Relaxed surfaces of SiTe5La6 (P-3m1)

Miller indices refer to the conventional cell with roughly a = 4.5 Å, c = 22.5 Å. A slab's termination, or an adsorbate's site, needn't be the most stable one. Unless it was free, the lattice is the bulk crystal's, which may come from another functional.

A (01-14) slab (18 La, 3 Si and 15 Te atoms), relaxed in RPBE:
36
Lattice="4.579 0 0 0 27.811 0 0 0 22.4768" pbc="T T F"
Te 2.29 2.444 7.705
Te 2.29 7.101 7.742
Te 2.29 11.751 7.785
Te 2.29 25.622 7.801
Te 2.29 16.416 7.884
La 0 0.133 8.104
La 0 4.764 8.134
La 0 18.971 8.114
La 0 9.42 8.17
La 0 14.086 8.206
Si 2.29 20.97 8.161
La 0 23.076 8.245
La 2.29 2.447 11.146
Te 0 0.069 11.211
Te 0 4.743 11.208
La 2.29 7.057 11.218
Te 0 9.382 11.238
La 2.29 21.202 11.217
Si 0 23.287 11.238
La 2.29 11.707 11.258
Te 0 14.021 11.269
La 2.29 16.316 11.331
Te 0 18.695 11.266
La 2.29 25.373 11.26
La 0 23.498 14.232
La 0 4.678 14.271
La 0 9.344 14.307
La 0 13.999 14.343
Si 2.29 25.605 14.316
La 0 18.631 14.373
La 0 27.603 14.362
Te 2.29 2.348 14.593
Te 2.29 7.013 14.692
Te 2.29 11.663 14.735
Te 2.29 20.953 14.675
Te 2.29 16.32 14.772

A (01-14) slab with H added as an adsorbate (1 H, 36 La, 6 Si and 30 Te atoms), relaxed in RPBE with the first 46 atoms held:
73
Lattice="9.1581 0 0 0 27.811 0 0 0 22.4768" pbc="T T F"
Te 2.29 2.444 6.455
Te 6.869 2.444 6.455
Te 2.29 7.101 6.492
Te 6.869 7.101 6.492
Te 2.29 11.751 6.535
Te 6.869 11.751 6.535
Te 2.29 16.416 6.634
Te 6.869 16.416 6.634
Te 2.29 25.622 6.551
Te 6.869 25.622 6.551
La 0 0.133 6.854
La 4.579 0.133 6.854
La 0 4.764 6.884
La 4.579 4.764 6.884
La 0 9.42 6.92
La 4.579 9.42 6.92
La 0 18.971 6.864
La 4.579 18.971 6.864
Si 2.29 20.97 6.911
Si 6.869 20.97 6.911
La 0 14.086 6.956
La 4.579 14.086 6.956
La 0 23.076 6.995
La 4.579 23.076 6.995
La 2.29 2.447 9.896
La 6.869 2.447 9.896
Te 0 0.069 9.961
Te 4.579 0.069 9.961
Te 0 4.743 9.958
Te 4.579 4.743 9.958
La 2.29 7.057 9.968
La 6.869 7.057 9.968
Te 0 9.382 9.988
Te 4.579 9.382 9.988
La 2.29 11.707 10.008
La 6.869 11.707 10.008
Te 0 14.021 10.019
Te 4.579 14.021 10.019
Te 0 18.695 10.016
Te 4.579 18.695 10.016
La 2.29 21.202 9.967
La 6.869 21.202 9.967
Si 0 23.287 9.988
Si 4.579 23.287 9.988
La 2.29 16.316 10.081
La 6.869 16.316 10.081
La 2.276 25.377 9.975
La 6.865 25.383 10.01
La 0.022 4.688 13.025
La 4.59 4.684 13.022
La 0 23.501 12.964
La 4.633 23.454 12.975
La 0.01 9.345 13.062
La 4.591 9.347 13.062
La 0.009 14.006 13.097
La 4.59 14.005 13.095
La 0.015 18.623 13.122
La 4.589 18.627 13.122
Si 2.359 25.606 13.085
Si 6.88 25.612 13.082
La 9.152 27.619 13.1
La 4.649 27.677 13.097
Te 2.304 2.347 13.347
Te 6.901 2.357 13.351
Te 2.304 7.018 13.438
Te 6.88 7.015 13.44
Te 2.304 20.958 13.419
Te 6.893 20.954 13.423
Te 2.298 11.666 13.482
Te 6.879 11.666 13.48
Te 2.302 16.32 13.522
Te 6.879 16.321 13.524
H 1.023 25.555 14.004

A (01-14) slab with H added as an adsorbate (1 H, 36 La, 6 Si and 30 Te atoms), relaxed in RPBE with the first 46 atoms held:
73
Lattice="9.1581 0 0 0 27.811 0 0 0 22.4768" pbc="T T F"
Te 2.29 2.444 6.455
Te 6.869 2.444 6.455
Te 2.29 7.101 6.492
Te 6.869 7.101 6.492
Te 2.29 11.751 6.535
Te 6.869 11.751 6.535
Te 2.29 16.416 6.634
Te 6.869 16.416 6.634
Te 2.29 25.622 6.551
Te 6.869 25.622 6.551
La 0 0.133 6.854
La 4.579 0.133 6.854
La 0 4.764 6.884
La 4.579 4.764 6.884
La 0 9.42 6.92
La 4.579 9.42 6.92
La 0 18.971 6.864
La 4.579 18.971 6.864
Si 2.29 20.97 6.911
Si 6.869 20.97 6.911
La 0 14.086 6.956
La 4.579 14.086 6.956
La 0 23.076 6.995
La 4.579 23.076 6.995
La 2.29 2.447 9.896
La 6.869 2.447 9.896
Te 0 0.069 9.961
Te 4.579 0.069 9.961
Te 0 4.743 9.958
Te 4.579 4.743 9.958
La 2.29 7.057 9.968
La 6.869 7.057 9.968
Te 0 9.382 9.988
Te 4.579 9.382 9.988
La 2.29 11.707 10.008
La 6.869 11.707 10.008
Te 0 14.021 10.019
Te 4.579 14.021 10.019
Te 0 18.695 10.016
Te 4.579 18.695 10.016
La 2.29 21.202 9.967
La 6.869 21.202 9.967
Si 0 23.287 9.988
Si 4.579 23.287 9.988
La 2.29 16.316 10.081
La 6.869 16.316 10.081
La 2.29 25.378 10.007
La 6.869 25.377 10.009
La 0.009 4.629 13.024
La 4.57 4.629 13.024
La 4.65 9.239 13.048
La 9.088 9.239 13.048
La 0.009 23.529 12.984
La 4.57 23.529 12.984
La 4.636 18.734 13.117
La 9.101 18.734 13.117
Si 2.29 25.622 13.059
Si 6.869 25.617 13.061
La 4.582 27.616 13.113
La 9.155 27.616 13.113
La 0.304 13.993 13.2
La 4.275 13.993 13.2
Te 6.869 2.32 13.349
Te 2.29 11.377 13.337
Te 2.29 2.316 13.353
Te 2.29 6.965 13.429
Te 6.869 11.708 13.448
Te 2.29 16.612 13.388
Te 2.29 21.005 13.416
Te 6.869 6.912 13.469
Te 6.869 16.28 13.493
Te 6.869 21.05 13.467
H 2.29 13.999 14.327

A (01-14) slab with H added as an adsorbate (1 H, 36 La, 6 Si and 30 Te atoms), relaxed in RPBE with the first 46 atoms held:
73
Lattice="9.1581 0 0 0 27.811 0 0 0 22.4768" pbc="T T F"
Te 2.29 2.444 6.455
Te 6.869 2.444 6.455
Te 2.29 7.101 6.492
Te 6.869 7.101 6.492
Te 2.29 11.751 6.535
Te 6.869 11.751 6.535
Te 2.29 16.416 6.634
Te 6.869 16.416 6.634
Te 2.29 25.622 6.551
Te 6.869 25.622 6.551
La 0 0.133 6.854
La 4.579 0.133 6.854
La 0 4.764 6.884
La 4.579 4.764 6.884
La 0 9.42 6.92
La 4.579 9.42 6.92
La 0 18.971 6.864
La 4.579 18.971 6.864
Si 2.29 20.97 6.911
Si 6.869 20.97 6.911
La 0 14.086 6.956
La 4.579 14.086 6.956
La 0 23.076 6.995
La 4.579 23.076 6.995
La 2.29 2.447 9.896
La 6.869 2.447 9.896
Te 0 0.069 9.961
Te 4.579 0.069 9.961
Te 0 4.743 9.958
Te 4.579 4.743 9.958
La 2.29 7.057 9.968
La 6.869 7.057 9.968
Te 0 9.382 9.988
Te 4.579 9.382 9.988
La 2.29 11.707 10.008
La 6.869 11.707 10.008
Te 0 14.021 10.019
Te 4.579 14.021 10.019
Te 0 18.695 10.016
Te 4.579 18.695 10.016
La 2.29 21.202 9.967
La 6.869 21.202 9.967
Si 0 23.287 9.988
Si 4.579 23.287 9.988
La 2.29 16.316 10.081
La 6.869 16.316 10.081
La 2.289 25.382 10.009
La 6.869 25.382 10.009
La 0 4.681 13.025
La 4.579 4.683 13.026
La 0 23.522 12.992
La 4.579 23.525 12.986
La 0 9.332 13.066
La 4.579 9.342 13.065
La 0 13.992 13.102
La 4.579 13.961 13.091
La 4.579 18.653 13.144
Si 2.286 25.629 13.058
Si 6.872 25.629 13.058
La 0 27.629 13.114
La 4.579 27.627 13.114
Te 2.291 2.356 13.344
Te 6.868 2.356 13.344
Te 2.291 7.01 13.436
Te 6.867 7.01 13.436
Te 2.332 21.013 13.391
Te 6.826 21.013 13.391
Te 2.282 11.649 13.478
Te 6.876 11.649 13.478
Te 2.319 16.298 13.464
Te 6.839 16.298 13.464
La 0 18.683 13.479
H 0 18.386 15.574
